Relaxed crystal structures

AgGaO2 (R-3m), relaxed in HSE06+D3:
{"group": "R-3m", "cell": {"a": 2.964, "c": 18.458}, "sites": [["Ag", "3a", 0, 0, 0], ["Ga", "3b", 0, 0, 0.5], ["O", "6c", 0, 0, 0.1126]]}

AuGaO2 (R-3m), relaxed in HSE06+D3:
{"group": "R-3m", "cell": {"a": 2.981, "c": 18.287}, "sites": [["Au", "3a", 0, 0, 0], ["Ga", "3b", 0, 0, 0.5], ["O", "6c", 0, 0, 0.1129]]}

AuGaO2 (R-3m), relaxed in HSEsol:
{"group": "R-3m", "cell": {"a": 2.982, "c": 18.222}, "sites": [["Au", "3a", 0, 0, 0], ["Ga", "3b", 0, 0, 0.5], ["O", "6c", 0, 0, 0.1129]]}

AuGaS2 (Ibam), relaxed in HSE06+D3:
{"group": "Ibam", "cell": {"a": 6.419, "b": 8.526, "c": 6.043}, "sites": [["Ga", "4a", 0, 0, 0.25], ["Au", "4d", 0.5, 0, 0], ["S", "8j", 0.1912, 0.142, 0]]}

AgBO2 (I-42d), relaxed in HSE06+D3:
{"group": "I-42d", "cell": {"a": 4.636, "c": 6.704}, "sites": [["Ag", "4a", 0, 0, 0], ["B", "4b", 0, 0, 0.5], ["O", "8d", 0.4098, 0.25, 0.125]]}

AgGaS2 (Pna21), relaxed in HSE06+D3:
{"group": "Pna2_1", "cell": {"a": 6.558, "b": 7.966, "c": 6.411}, "sites": [["Ag", "4a", 0.4142, 0.1252, 0.497], ["Ga", "4a", 0.0692, 0.1262, -0.0098], ["S", "4a", 0.4006, 0.1401, 0.8871], ["S", "4a", 0.0582, 0.1091, 0.344]]}

AuInS2 (P42/m), relaxed in HSE06+D3:
{"group": "P4_2/m", "cell": {"a": 5.64, "c": 6.713}, "sites": [["In", "2e", 0, 0, 0.25], ["Au", "2c", 0, 0.5, 0], ["S", "4j", 0.2672, 0.1922, 0]]}

TlAuS2 (P42/m), relaxed in HSE06+D3:
{"group": "P4_2/m", "cell": {"a": 5.686, "c": 6.963}, "sites": [["Tl", "2e", 0, 0, 0.25], ["Au", "2c", 0, 0.5, 0], ["S", "4j", 0.2665, 0.198, 0]]}
